Relaxed structures from a DFT study of Ag substituting for Al at the (101)[010] symmetric tilt grain boundary in θ-CuAl2

They can include metastable forms and reference structures, such as a clean host or a free molecule. Learned potentials proposed many of the starting structures, and made any amorphous part.

A periodic cell (AgAl63Cu32), relaxed in r2SCAN:
96
Lattice="12.0028 0 0 0 12.0028 0 0 0 9.5995" pbc="T T T"
Al 2.062 0.943 0
Al 5.085 2.033 0.002
Al 3.953 5.025 0.001
Al 2.024 6.956 -0.001
Al 9.957 11.05 0
Cu 0.004 0.004 1.203
Cu 3.066 2.96 1.207
Cu 9.005 3.006 1.201
Cu 5.997 5.999 1.199
Cu 11.964 6.069 1.205
Cu 2.999 8.999 1.2
Cu 8.991 9.009 1.2
Cu 6.01 11.994 1.2
Al 3.966 0.94 2.402
Al 9.951 0.95 2.414
Al 0.976 2.05 2.398
Al 6.967 2.041 2.4
Al 5.058 3.953 2.406
Al 11.055 3.976 2.397
Al 2.025 5.024 2.36
Al 8.041 5.048 2.401
Al 3.94 6.941 2.395
Al 9.94 6.964 2.401
Al 6.951 8.046 2.404
Al 0.953 8.06 2.407
Al 5.047 9.954 2.402
Al 11.041 9.969 2.4
Al 2.046 11.044 2.402
Al 8.047 11.047 2.4
Cu 0.005 0.012 3.601
Cu 6.006 0 3.6
Cu 3.009 3.001 3.6
Cu 9.014 3.01 3.599
Cu -0.001 6.008 3.599
Cu 5.992 6.002 3.599
Cu 3.002 8.995 3.598
Cu 9.002 9.005 3.599
Al 2.06 0.952 4.799
Al 8.053 0.959 4.798
Al 5.053 2.045 4.799
Al 11.064 2.064 4.798
Al 0.978 3.977 4.799
Al 6.956 3.956 4.797
Al 3.952 5.045 4.797
Al 9.952 5.063 4.797
Al 2.045 6.954 4.798
Al 8.031 6.968 4.8
Al 5.052 8.05 4.799
Al 11.047 8.05 4.798
Al 0.955 9.957 4.798
Al 6.959 9.96 4.798
Al 3.966 11.036 4.799
Al 9.958 11.055 4.799
Cu 0.008 0.01 5.997
Cu 6.007 -0.001 5.996
Cu 3.006 3.001 5.999
Cu 9.013 3.01 5.996
Cu 0.002 6.008 5.998
Cu 5.994 6.001 5.998
Cu 3.002 8.996 5.998
Cu 9.002 9.006 5.997
Al 3.964 0.937 7.193
Al 9.951 0.951 7.18
Al 6.968 2.041 7.194
Al 0.974 2.051 7.201
Al 5.059 3.954 7.19
Al 11.054 3.975 7.199
Al 2.026 5.027 7.24
Al 8.04 5.047 7.197
Al 3.942 6.944 7.202
Al 9.939 6.964 7.194
Al 6.952 8.044 7.194
Al 0.954 8.059 7.19
Al 5.049 9.952 7.194
Al 11.044 9.967 7.197
Al 2.046 11.043 7.197
Al 8.045 11.047 7.197
Cu 0.003 0.003 8.395
Cu 3.07 2.959 8.392
Cu 9.006 3.006 8.393
Cu 5.995 5.999 8.398
Cu 11.962 6.071 8.39
Cu 3 8.997 8.398
Cu 8.993 9.009 8.397
Cu 6.007 11.995 8.397
Al 8.047 0.959 9.598
Al 10.982 1.98 9.598
Ag 0.87 3.872 9.595
Al 6.968 3.962 9.597
Al 9.948 5.064 9.596
Al 8.027 6.97 9.597
Al 5.042 8.041 9.597
Al 11.036 8.085 9.598
Al 0.962 9.971 9.598
Al 6.951 9.954 9.597
Al 3.97 11.03 9.597

A periodic cell (AgAl111Cu56), relaxed in r2SCAN with the first 28 atoms held:
168
Lattice="9.0021 -3.8423 0 6.0014 7.6847 0 0 0 26.5595" pbc="T T T"
Cu 6.043 -1.487 0
Al 4.078 0.1 0
Al 10.079 0.101 0
Al 1.006 0.968 0
Al 7.007 0.969 0
Cu 3.042 2.355 0
Cu 9.043 2.356 0
Al 7.079 3.943 0
Al 13.08 3.943 0
Al 4.006 4.811 0
Al 10.007 4.811 0
Cu 6.042 6.198 0
Al 8.067 -1.391 1.569
Al 5.066 2.451 1.569
Al 11.068 2.452 1.569
Al 8.067 6.294 1.569
Cu 8.968 -3.787 1.955
Cu 5.968 0.055 1.955
Cu 11.969 0.055 1.955
Cu 8.968 3.897 1.955
Cu 8.968 -3.787 24.604
Cu 5.968 0.055 24.604
Cu 11.969 0.055 24.604
Cu 8.968 3.897 24.604
Al 8.067 -1.391 24.991
Al 5.066 2.451 24.991
Al 11.068 2.452 24.991
Al 8.067 6.294 24.991
Al 2.099 1.589 2.367
Al 8.101 1.589 2.367
Al 5.099 5.432 2.368
Al 11.102 5.43 2.368
Al 3.967 0.082 3.508
Al 9.968 0.081 3.505
Al 6.967 3.924 3.506
Al 12.969 3.923 3.508
Cu 9.001 -2.253 3.812
Cu 6 1.59 3.813
Cu 12 1.589 3.813
Cu 9.001 5.433 3.811
Al 6.956 -0.758 4.176
Al 3.957 3.086 4.175
Al 9.957 3.086 4.176
Al 6.957 6.927 4.176
Al 2.047 1.59 5.366
Al 8.048 1.59 5.365
Al 5.046 5.433 5.366
Al 11.047 5.432 5.366
Cu 3 -0.758 5.701
Cu 9.004 -0.759 5.698
Cu 6.001 3.086 5.7
Cu 12.001 3.084 5.702
Al 8.05 -3.101 6.04
Al 5.05 0.742 6.044
Al 11.054 0.74 6.041
Al 8.053 4.584 6.038
Al 6.961 -0.752 7.232
Al 3.961 3.089 7.24
Al 9.96 3.09 7.239
Al 6.958 6.934 7.231
Cu 3.007 0.748 7.578
Cu 9.012 0.746 7.572
Cu 6.012 4.589 7.577
Cu 12.01 4.59 7.577
Al 3.964 -1.599 7.91
Al 9.965 -1.6 7.91
Al 6.971 2.243 7.906
Al 12.966 2.239 7.908
Al 8.057 -3.104 9.102
Al 11.052 0.741 9.11
Al 5.055 0.751 9.094
Al 8.063 4.583 9.103
Cu 6.016 -1.603 9.464
Cu 3.01 2.24 9.471
Cu 9.013 2.235 9.466
Cu 6.018 6.077 9.46
Al 2.057 -0.104 9.77
Al 8.042 -0.098 9.761
Al 5.044 3.75 9.773
Al 11.052 3.748 9.774
Al 3.927 -1.609 10.93
Al 9.914 -1.613 10.916
Al 6.911 2.24 10.914
Al 12.922 2.247 10.919
Cu 6.013 -0.056 11.298
Cu 3.052 3.777 11.33
Cu 9.054 3.774 11.32
Cu 6.058 7.598 11.313
Al 6.985 -2.442 11.717
Al 3.929 1.381 11.73
Al 9.966 1.403 11.708
Al 6.965 5.208 11.707
Cu 9.028 -2.459 13.283
Al 5.077 -1.002 13.283
Al 10.935 -0.901 13.282
Al 1.982 -0.137 13.292
Ag 8.107 -0.012 13.284
Cu 5.937 1.486 13.285
Cu 11.997 1.49 13.285
Al 8.018 2.844 13.282
Al 14.064 2.822 13.283
Al 4.938 3.73 13.292
Al 10.957 3.733 13.292
Cu 9.001 5.299 13.285
Al 3.931 1.378 14.841
Al 6.989 -2.442 14.853
Al 9.967 1.4 14.86
Al 6.964 5.204 14.86
Cu 3.048 3.777 15.24
Cu 9.052 3.773 15.248
Cu 6.014 -0.056 15.273
Cu 6.056 7.599 15.257
Al 3.928 -1.608 15.635
Al 9.916 -1.611 15.648
Al 12.923 2.249 15.647
Al 6.911 2.242 15.65
Al 2.058 -0.102 16.792
Al 8.045 -0.101 16.801
Al 11.054 3.746 16.788
Al 5.044 3.75 16.79
Cu 6.016 -1.605 17.102
Cu 3.012 2.24 17.096
Cu 9.013 2.235 17.1
Cu 6.019 6.076 17.105
Al 8.054 -3.104 17.466
Al 5.051 0.749 17.474
Al 11.048 0.739 17.456
Al 8.06 4.581 17.463
Al 3.967 -1.599 18.658
Al 9.968 -1.598 18.656
Al 6.973 2.243 18.661
Al 12.968 2.239 18.658
Cu 3.005 0.747 18.985
Cu 9.011 0.745 18.991
Cu 6.011 4.588 18.986
Cu 12.009 4.587 18.986
Al 6.964 -0.754 19.332
Al 3.963 3.087 19.326
Al 9.962 3.089 19.326
Al 6.96 6.933 19.333
Al 8.045 -3.099 20.523
Al 5.047 0.744 20.519
Al 11.05 0.74 20.522
Al 8.05 4.584 20.524
Cu 3.001 -0.756 20.865
Cu 9.004 -0.758 20.867
Cu 6.001 3.086 20.864
Cu 12.002 3.083 20.862
Al 2.043 1.589 21.194
Al 8.044 1.589 21.196
Al 5.044 5.431 21.195
Al 11.044 5.43 21.195
Al 6.959 -0.756 22.385
Al 3.961 3.087 22.388
Al 9.96 3.086 22.386
Al 6.96 6.927 22.386
Cu 5.999 1.589 22.748
Cu 12 1.589 22.749
Cu 8.999 -2.253 22.75
Cu 9 5.432 22.75
Al 3.964 0.082 23.059
Al 9.966 0.081 23.061
Al 6.966 3.923 23.058
Al 12.967 3.922 23.058
Al 2.098 1.588 24.195
Al 8.099 1.587 24.195
Al 5.1 5.428 24.193
Al 11.101 5.429 24.194

A periodic cell (AgAl111Cu56), relaxed in r2SCAN with the first 28 atoms held:
168
Lattice="9.0021 -3.8423 0 6.0014 7.6847 0 0 0 26.5595" pbc="T T T"
Cu 6.043 -1.487 0
Al 4.078 0.1 0
Al 10.079 0.101 0
Al 1.006 0.968 0
Al 7.007 0.969 0
Cu 3.042 2.355 0
Cu 9.043 2.356 0
Al 7.079 3.943 0
Al 13.08 3.943 0
Al 4.006 4.811 0
Al 10.007 4.811 0
Cu 6.042 6.198 0
Al 8.067 -1.391 1.569
Al 5.066 2.451 1.569
Al 11.068 2.452 1.569
Al 8.067 6.294 1.569
Cu 8.968 -3.787 1.955
Cu 5.968 0.055 1.955
Cu 11.969 0.055 1.955
Cu 8.968 3.897 1.955
Cu 8.968 -3.787 24.604
Cu 5.968 0.055 24.604
Cu 11.969 0.055 24.604
Cu 8.968 3.897 24.604
Al 8.067 -1.391 24.991
Al 5.066 2.451 24.991
Al 11.068 2.452 24.991
Al 8.067 6.294 24.991
Al 2.1 1.588 2.367
Al 8.101 1.588 2.366
Al 5.1 5.432 2.366
Al 11.101 5.432 2.368
Al 3.967 0.083 3.507
Al 9.968 0.08 3.504
Al 6.968 3.923 3.503
Al 12.971 3.925 3.506
Cu 9.003 -2.252 3.81
Cu 6.001 1.589 3.813
Cu 12.001 1.59 3.81
Cu 9.001 5.434 3.812
Al 6.958 -0.759 4.174
Al 3.956 3.085 4.174
Al 9.957 3.087 4.176
Al 6.959 6.93 4.177
Al 2.046 1.592 5.369
Al 8.048 1.585 5.363
Al 5.048 5.434 5.361
Al 11.049 5.435 5.363
Cu 3.005 -0.751 5.702
Cu 9.006 -0.76 5.697
Cu 6.003 3.084 5.697
Cu 12.004 3.085 5.695
Al 8.05 -3.099 6.038
Al 5.057 0.741 6.046
Al 11.056 0.74 6.04
Al 8.052 4.59 6.036
Al 6.966 -0.754 7.237
Al 3.965 3.09 7.245
Al 9.962 3.088 7.226
Al 6.962 6.939 7.229
Cu 9.015 0.745 7.567
Cu 3.012 0.758 7.584
Cu 6.011 4.589 7.569
Cu 12.01 4.588 7.57
Al 3.966 -1.594 7.902
Al 9.971 -1.597 7.924
Al 6.966 2.237 7.902
Al 12.971 2.245 7.897
Al 8.059 -3.086 9.104
Al 11.074 0.737 9.088
Al 5.054 0.751 9.115
Al 8.054 4.594 9.083
Cu 9.005 2.239 9.447
Cu 6.011 6.087 9.448
Cu 6.005 -1.595 9.454
Cu 3.018 2.249 9.492
Al 2.037 -0.092 9.763
Al 8.071 -0.13 9.764
Al 5.049 3.757 9.776
Al 11.038 3.77 9.761
Al 3.908 -1.59 10.902
Al 6.922 2.231 10.907
Al 12.932 2.263 10.907
Al 9.969 -1.631 10.984
Cu 6.041 -0.069 11.325
Cu 9.015 3.806 11.309
Cu 6.036 7.61 11.306
Cu 3.089 3.792 11.357
Al 10.125 1.601 11.589
Al 6.89 -2.485 11.698
Al 3.901 1.395 11.746
Al 6.932 5.206 11.695
Cu 8.853 -2.468 13.284
Al 4.905 -0.903 13.284
Ag 10.324 -0.386 13.274
Al 7.747 -0.196 13.302
Al 1.922 -0.086 13.292
Cu 5.956 1.506 13.284
Cu 12.037 1.577 13.285
Al 8.047 2.836 13.282
Al 14.099 2.8 13.283
Al 4.899 3.739 13.29
Al 10.923 3.802 13.297
Cu 8.932 5.321 13.287
Al 3.904 1.391 14.826
Al 6.891 -2.49 14.877
Al 6.929 5.2 14.875
Al 10.11 1.584 14.976
Cu 6.035 -0.07 15.25
Cu 3.082 3.792 15.21
Cu 9.014 3.803 15.26
Cu 6.033 7.61 15.264
Al 9.97 -1.627 15.573
Al 3.904 -1.587 15.664
Al 6.92 2.233 15.655
Al 12.93 2.264 15.654
Al 2.035 -0.091 16.796
Al 8.072 -0.134 16.798
Al 5.047 3.755 16.783
Al 11.038 3.767 16.801
Cu 6.003 -1.596 17.118
Cu 3.015 2.25 17.072
Cu 9.003 2.239 17.119
Cu 6.009 6.085 17.117
Al 8.053 -3.089 17.465
Al 11.065 0.735 17.474
Al 5.047 0.752 17.452
Al 8.05 4.592 17.485
Al 9.971 -1.595 18.642
Al 3.965 -1.594 18.665
Al 6.965 2.24 18.665
Al 12.969 2.243 18.669
Cu 9.011 0.744 18.997
Cu 3.006 0.758 18.976
Cu 6.006 4.587 18.992
Cu 12.008 4.585 18.996
Al 6.966 -0.754 19.331
Al 3.966 3.088 19.319
Al 9.96 3.088 19.341
Al 6.962 6.937 19.333
Al 8.047 -3.099 20.526
Al 5.049 0.745 20.514
Al 11.053 0.738 20.524
Al 8.046 4.591 20.526
Cu 9.004 -0.759 20.869
Cu 3.003 -0.749 20.861
Cu 6.001 3.085 20.866
Cu 12.002 3.084 20.871
Al 2.042 1.591 21.19
Al 8.045 1.588 21.198
Al 5.044 5.43 21.201
Al 11.044 5.433 21.2
Al 6.961 -0.758 22.389
Al 3.96 3.086 22.387
Al 9.958 3.086 22.389
Al 6.96 6.929 22.383
Cu 6 1.588 22.748
Cu 8.999 5.435 22.75
Cu 9.002 -2.253 22.752
Cu 11.999 1.588 22.751
Al 3.966 0.083 23.057
Al 9.965 0.081 23.065
Al 6.966 3.924 23.06
Al 12.968 3.922 23.063
Al 2.1 1.587 24.197
Al 8.1 1.588 24.195
Al 5.1 5.428 24.196
Al 11.101 5.428 24.194

A periodic cell (AgAl111Cu56), relaxed in r2SCAN with the first 28 atoms held:
168
Lattice="9.0021 -3.8423 0 6.0014 7.6847 0 0 0 26.5595" pbc="T T T"
Cu 6.043 -1.487 0
Al 4.078 0.1 0
Al 10.079 0.101 0
Al 1.006 0.968 0
Al 7.007 0.969 0
Cu 3.042 2.355 0
Cu 9.043 2.356 0
Al 7.079 3.943 0
Al 13.08 3.943 0
Al 4.006 4.811 0
Al 10.007 4.811 0
Cu 6.042 6.198 0
Al 8.067 -1.391 1.569
Al 5.066 2.451 1.569
Al 11.068 2.452 1.569
Al 8.067 6.294 1.569
Cu 8.968 -3.787 1.955
Cu 5.968 0.055 1.955
Cu 11.969 0.055 1.955
Cu 8.968 3.897 1.955
Cu 8.968 -3.787 24.604
Cu 5.968 0.055 24.604
Cu 11.969 0.055 24.604
Cu 8.968 3.897 24.604
Al 8.067 -1.391 24.991
Al 5.066 2.451 24.991
Al 11.068 2.452 24.991
Al 8.067 6.294 24.991
Al 2.099 1.59 2.368
Al 8.101 1.59 2.369
Al 5.099 5.433 2.367
Al 11.102 5.433 2.368
Al 3.967 0.084 3.504
Al 9.97 0.084 3.506
Al 6.968 3.928 3.504
Al 12.971 3.927 3.507
Cu 9.002 -2.249 3.812
Cu 6 1.594 3.812
Cu 12.002 1.594 3.812
Cu 9.003 5.436 3.81
Al 6.959 -0.752 4.174
Al 3.957 3.09 4.177
Al 9.961 3.09 4.178
Al 6.959 6.931 4.174
Al 2.047 1.593 5.361
Al 8.047 1.595 5.364
Al 5.049 5.439 5.365
Al 11.051 5.436 5.364
Cu 3.003 -0.752 5.698
Cu 9.006 -0.751 5.7
Cu 6.003 3.092 5.7
Cu 12.008 3.088 5.703
Al 8.056 -3.094 6.04
Al 11.057 0.745 6.04
Al 5.052 0.75 6.037
Al 8.051 4.592 6.039
Al 6.96 -0.744 7.226
Al 3.959 3.092 7.234
Al 9.965 3.101 7.227
Al 6.962 6.939 7.235
Cu 3.013 0.75 7.574
Cu 9.021 0.757 7.571
Cu 6.003 4.602 7.576
Cu 12.02 4.596 7.578
Al 3.977 -1.593 7.901
Al 9.98 -1.586 7.908
Al 12.955 2.244 7.918
Al 6.962 2.251 7.908
Al 8.063 -3.086 9.107
Al 5.064 0.743 9.106
Al 8.052 4.615 9.09
Al 11.041 0.749 9.164
Cu 8.994 2.284 9.426
Cu 6.023 -1.595 9.464
Cu 3.032 2.232 9.462
Cu 6.004 6.096 9.467
Al 8.052 -0.092 9.74
Al 2.054 -0.105 9.764
Al 5.064 3.746 9.764
Al 11.044 3.753 9.77
Al 3.925 -1.602 10.919
Al 9.949 -1.622 10.898
Al 6.933 2.229 10.921
Al 12.902 2.227 10.928
Cu 6.053 -0.08 11.333
Cu 3.126 3.733 11.342
Cu 9.028 3.805 11.297
Cu 6.055 7.617 11.33
Al 6.941 -2.472 11.72
Al 3.933 1.349 11.739
Al 6.942 5.217 11.718
Ag 9.737 1.16 11.784
Cu 8.964 -2.388 13.288
Al 5.012 -0.999 13.29
Al 10.976 -0.94 13.277
Al 1.934 -0.125 13.332
Cu 5.976 1.452 13.29
Cu 12.005 1.458 13.298
Al 8.021 2.86 13.27
Al 14.011 2.856 13.283
Al 4.942 3.702 13.335
Al 10.94 3.706 13.26
Cu 8.972 5.297 13.286
Al 7.905 -0.16 13.502
Al 6.917 -2.511 14.878
Al 3.924 1.349 14.853
Al 9.956 1.372 14.853
Al 6.941 5.205 14.857
Cu 9.044 3.765 15.247
Cu 6.014 -0.086 15.27
Cu 3.04 3.757 15.252
Cu 6.036 7.599 15.253
Al 9.918 -1.619 15.635
Al 6.92 2.226 15.634
Al 3.909 -1.616 15.654
Al 12.912 2.228 15.65
Al 2.041 -0.105 16.788
Al 8.046 -0.114 16.781
Al 5.051 3.731 16.782
Al 11.048 3.737 16.798
Cu 6.009 -1.614 17.12
Cu 3.009 2.228 17.101
Cu 9.012 2.227 17.093
Cu 6.009 6.07 17.104
Al 8.052 -3.108 17.468
Al 5.051 0.737 17.474
Al 11.054 0.732 17.465
Al 8.05 4.576 17.463
Al 3.962 -1.613 18.662
Al 9.965 -1.61 18.656
Al 6.969 2.236 18.655
Al 12.969 2.235 18.659
Cu 3.005 0.737 18.984
Cu 9.007 0.736 18.98
Cu 6.006 4.577 18.983
Cu 12.008 4.577 18.995
Al 6.961 -0.76 19.332
Al 3.961 3.079 19.327
Al 9.959 3.08 19.328
Al 6.96 6.921 19.326
Al 8.05 -3.108 20.524
Al 5.046 0.739 20.521
Al 11.046 0.736 20.522
Al 8.049 4.577 20.521
Cu 2.999 -0.763 20.862
Cu 9.002 -0.762 20.862
Cu 6.001 3.081 20.864
Cu 12.003 3.076 20.866
Al 2.042 1.583 21.194
Al 8.044 1.583 21.192
Al 5.046 5.425 21.196
Al 11.044 5.424 21.198
Al 6.959 -0.759 22.386
Al 3.959 3.082 22.386
Al 9.958 3.081 22.386
Al 6.959 6.923 22.386
Cu 8.999 -2.256 22.749
Cu 5.998 1.587 22.749
Cu 12 1.586 22.749
Cu 9 5.428 22.749
Al 3.963 0.078 23.058
Al 9.965 0.078 23.058
Al 6.964 3.922 23.058
Al 12.966 3.919 23.062
Al 2.101 1.584 24.195
Al 8.1 1.586 24.194
Al 5.099 5.429 24.196
Al 11.101 5.428 24.194

A periodic cell (AgAl111Cu56), relaxed in r2SCAN with the first 28 atoms held:
168
Lattice="9.0021 -3.8423 0 6.0014 7.6847 0 0 0 26.5595" pbc="T T T"
Cu 6.043 -1.487 0
Al 4.078 0.1 0
Al 10.079 0.101 0
Al 1.006 0.968 0
Al 7.007 0.969 0
Cu 3.042 2.355 0
Cu 9.043 2.356 0
Al 7.079 3.943 0
Al 13.08 3.943 0
Al 4.006 4.811 0
Al 10.007 4.811 0
Cu 6.042 6.198 0
Al 8.067 -1.391 1.569
Al 5.066 2.451 1.569
Al 11.068 2.452 1.569
Al 8.067 6.294 1.569
Cu 8.968 -3.787 1.955
Cu 5.968 0.055 1.955
Cu 11.969 0.055 1.955
Cu 8.968 3.897 1.955
Cu 8.968 -3.787 24.604
Cu 5.968 0.055 24.604
Cu 11.969 0.055 24.604
Cu 8.968 3.897 24.604
Al 8.067 -1.391 24.991
Al 5.066 2.451 24.991
Al 11.068 2.452 24.991
Al 8.067 6.294 24.991
Al 2.101 1.59 2.368
Al 8.104 1.589 2.365
Al 5.101 5.435 2.365
Al 11.104 5.433 2.366
Al 3.973 0.086 3.506
Al 9.973 0.088 3.508
Al 6.972 3.93 3.5
Al 12.974 3.932 3.507
Cu 9.009 -2.249 3.817
Cu 6.007 1.595 3.81
Cu 12.009 1.599 3.811
Cu 9.008 5.439 3.809
Al 6.965 -0.752 4.176
Al 3.968 3.096 4.174
Al 9.967 3.093 4.174
Al 6.967 6.933 4.175
Al 2.061 1.597 5.362
Al 8.059 1.594 5.36
Al 5.058 5.439 5.359
Al 11.056 5.439 5.365
Cu 9.015 -0.753 5.704
Cu 3.01 -0.75 5.701
Cu 6.017 3.092 5.697
Cu 12.015 3.095 5.703
Al 5.061 0.748 6.035
Al 11.064 0.754 6.036
Al 8.064 4.594 6.034
Al 8.065 -3.091 6.053
Al 6.963 -0.746 7.22
Al 3.975 3.102 7.224
Al 9.969 3.101 7.237
Al 6.98 6.943 7.246
Cu 3.024 0.755 7.581
Cu 9.031 0.76 7.569
Cu 6.026 4.599 7.57
Cu 12.023 4.597 7.585
Al 3.968 -1.595 7.91
Al 9.996 -1.589 7.91
Al 6.98 2.248 7.904
Al 12.983 2.251 7.902
Al 8.071 -3.093 9.121
Al 5.071 0.745 9.101
Al 11.076 0.757 9.114
Al 8.06 4.594 9.111
Cu 3.081 2.269 9.447
Cu 6.009 -1.602 9.472
Cu 9.018 2.251 9.467
Cu 6.023 6.092 9.458
Al 7.973 -0.027 9.711
Al 2.025 -0.053 9.785
Al 5.07 3.772 9.759
Al 11.049 3.753 9.773
Al 3.895 -1.595 10.909
Ag 9.811 -1.516 10.886
Al 12.918 2.244 10.914
Al 6.909 2.252 10.923
Cu 6.047 -0.074 11.335
Cu 3.111 3.793 11.332
Cu 9.053 3.772 11.335
Cu 6.012 7.551 11.36
Al 6.935 -2.483 11.731
Al 3.942 1.383 11.706
Al 9.963 1.379 11.715
Al 6.924 5.195 11.722
Al 10.971 -1.015 13.228
Cu 8.919 -2.418 13.339
Al 4.985 -0.986 13.282
Al 1.899 -0.134 13.294
Cu 5.969 1.455 13.286
Cu 11.951 1.454 13.296
Al 8.016 2.833 13.286
Al 13.981 2.832 13.307
Al 4.915 3.707 13.333
Al 10.92 3.713 13.334
Cu 8.953 5.302 13.29
Al 7.933 -0.14 13.365
Al 3.917 1.354 14.845
Al 6.908 -2.494 14.873
Al 9.925 1.35 14.862
Al 6.918 5.186 14.861
Cu 3.009 3.739 15.229
Cu 9.027 3.757 15.25
Cu 6.011 -0.081 15.254
Cu 6.019 7.584 15.268
Al 3.895 -1.617 15.649
Al 9.893 -1.617 15.627
Al 6.897 2.228 15.648
Al 12.886 2.21 15.661
Al 2.023 -0.115 16.794
Al 8.031 -0.113 16.789
Al 5.022 3.726 16.785
Al 11.028 3.732 16.793
Cu 5.995 -1.615 17.105
Cu 2.984 2.221 17.094
Cu 8.992 2.224 17.105
Cu 5.989 6.059 17.111
Al 8.036 -3.114 17.471
Al 5.031 0.735 17.464
Al 11.033 0.724 17.459
Al 8.036 4.57 17.467
Al 3.949 -1.614 18.657
Al 9.951 -1.613 18.655
Al 6.951 2.225 18.658
Al 12.947 2.222 18.659
Cu 2.991 0.731 18.983
Cu 8.996 0.731 18.987
Cu 5.992 4.569 18.986
Cu 11.993 4.574 18.987
Al 6.949 -0.767 19.329
Al 3.947 3.071 19.324
Al 9.948 3.073 19.33
Al 6.947 6.914 19.333
Al 8.038 -3.11 20.521
Al 5.037 0.733 20.518
Al 11.04 0.731 20.522
Al 8.039 4.573 20.523
Cu 2.991 -0.765 20.864
Cu 8.993 -0.767 20.865
Cu 5.993 3.075 20.865
Cu 11.994 3.075 20.864
Al 2.036 1.583 21.192
Al 8.038 1.58 21.194
Al 5.037 5.421 21.195
Al 11.038 5.423 21.195
Al 6.953 -0.765 22.388
Al 3.952 3.078 22.386
Al 9.953 3.078 22.385
Al 6.954 6.921 22.386
Cu 8.996 -2.259 22.749
Cu 5.994 1.582 22.747
Cu 11.995 1.583 22.748
Cu 8.996 5.426 22.748
Al 3.96 0.075 23.059
Al 9.962 0.075 23.059
Al 6.96 3.917 23.058
Al 12.962 3.916 23.059
Al 2.097 1.585 24.195
Al 8.098 1.585 24.193
Al 5.097 5.427 24.193
Al 11.1 5.427 24.195
